Relaxed point defects in HgCdTe2 (R3m)

Each is one defect in a periodic cell, named by the atoms that it adds and removes. Nearby atoms may have rearranged, and its site needn't be the most stable one. Unless it was free, the lattice is the bulk crystal's, which may come from another functional.

One interstitial O atom (Cd16Hg16OTe32), relaxed in r2SCAN+rVV10 with the lattice free:
65
Lattice="-9.2245 -5.3402 -7.5767 0 -10.6138 7.5295 -18.449 -10.6138 7.5295" pbc="T T T"
Te -9.146 -5.348 -4.9
Te -11.529 -9.336 -4.628
Te -18.432 -10.668 -0.965
Te -13.848 -10.696 -0.997
Te -9.209 -10.696 -0.997
Te -6.918 -6.655 -1.022
Te -4.609 -2.686 -0.982
Hg -13.791 -8.013 -0.21
Hg -9.266 -8.013 -0.21
Hg -20.753 -11.981 -0.023
Hg -11.529 -12.005 -0.027
Hg -6.908 -4.01 -0.008
Hg -16.147 -11.939 0.117
Hg -6.911 -11.939 0.117
Hg -2.304 -3.891 0.14
Te -13.912 -15.961 2.629
Te -23.048 -15.936 2.72
Te -18.459 -15.936 2.72
Te -13.81 -7.976 2.718
Te -9.247 -7.976 2.718
Te -11.529 -11.947 2.802
Te -4.623 -7.989 2.758
Te -16.092 -11.977 2.914
Te -6.966 -11.977 2.914
Te -20.753 -19.851 3.124
Cd -11.529 -17.215 3.418
Cd -25.334 -17.259 3.684
Cd -16.173 -17.259 3.684
Cd -13.748 -13.397 3.731
Cd -9.31 -13.397 3.731
Cd -23.053 -13.304 3.71
Cd -18.454 -13.304 3.71
Cd -6.954 -9.262 3.702
Cd -4.659 -5.359 3.745
Cd -20.753 -17.107 3.841
Cd -11.529 -9.268 3.752
Cd -9.183 -5.381 3.776
O -11.529 -16.245 5.32
Te -16.139 -17.269 6.507
Te -18.449 -13.299 6.548
Te -2.304 -9.306 6.541
Te -6.956 -9.203 6.529
Te -23.075 -21.282 6.564
Te -20.753 -17.167 6.645
Te -13.812 -13.324 6.576
Te -9.246 -13.324 6.576
Te -11.529 -9.294 6.567
Te -11.529 -17.004 7.059
Hg -23.05 -18.602 7.433
Hg -18.457 -18.602 7.433
Hg -18.373 -10.603 7.375
Hg -13.865 -10.644 7.434
Hg -9.193 -10.644 7.434
Hg -4.685 -10.603 7.375
Hg -16.15 -14.624 7.522
Hg -11.529 -14.185 7.967
Te -20.753 -22.562 10.336
Te -18.435 -18.602 10.287
Te -16.126 -14.597 10.35
Te -6.932 -14.597 10.35
Cd -16.104 -19.876 11.232
Cd -20.753 -19.885 11.251
Cd -18.399 -15.973 11.274
Cd -13.875 -15.995 11.305
Te -16.102 -19.817 14.058
